Relaxed surfaces of V3O7 (I4/mmm)

Miller indices refer to the conventional cell with roughly a = 13.9 Å, c = 3.6 Å. A slab's termination, or an adsorbate's site, needn't be the most stable one. Unless it was free, the lattice is the bulk crystal's, which may come from another functional.

A (110) slab with S added as an adsorbate (O42SV18, net moment 5.9 μB), relaxed in RPBE with the first 38 atoms held:
61
Lattice="7.1447 0 0 1.7862 10.1837 0 0 0 22.878" pbc="T T F"
O 0 0 5.981
O 3.572 0 5.981
O 3.572 4.2 6.084
O 7.145 4.2 6.084
O 1.786 5.984 6.084
O 5.358 5.984 6.084
O 1.786 2.036 6.181
O 5.358 2.036 6.181
O 3.572 8.147 6.181
O 7.145 8.147 6.181
V 1.786 0 6.497
V 5.358 0 6.497
V 1.786 3.69 6.539
V 5.358 3.69 6.539
V 3.572 6.494 6.539
V 7.145 6.494 6.539
O 1.786 0 8.137
O 5.358 0 8.137
O 1.786 3.779 8.195
O 5.358 3.779 8.195
O 3.572 6.405 8.195
O 7.145 6.405 8.195
O 0 0 10.189
V 1.786 0 10.189
O 3.572 0 10.189
V 5.358 0 10.189
O 1.786 1.994 10.189
O 5.358 1.994 10.189
V 1.786 3.646 10.189
V 5.358 3.646 10.189
O 3.572 4.156 10.189
O 7.145 4.156 10.189
O 1.786 6.028 10.189
O 5.358 6.028 10.189
V 3.572 6.538 10.189
V 7.145 6.538 10.189
O 3.572 8.19 10.189
O 7.145 8.19 10.189
O 1.779 3.815 12.163
O 5.354 3.788 12.17
O 3.568 6.376 12.153
O 7.137 6.39 12.18
O 7.126 10.165 12.226
O 1.769 0.016 12.252
V 1.777 3.71 13.822
V 5.345 3.68 13.827
V 3.562 6.506 13.814
V 7.131 6.471 13.834
V 1.689 0.027 13.928
V 7.206 10.151 13.869
O 1.729 2.053 14.138
O 3.535 8.156 14.119
O 5.381 2.029 14.161
O 7.152 8.134 14.182
O 3.569 4.152 14.283
O 7.124 4.237 14.287
O 1.79 5.97 14.283
O 5.33 6.01 14.285
O 8.858 10.178 14.442
O 3.648 0.004 14.551
S 2.94 0 16.08
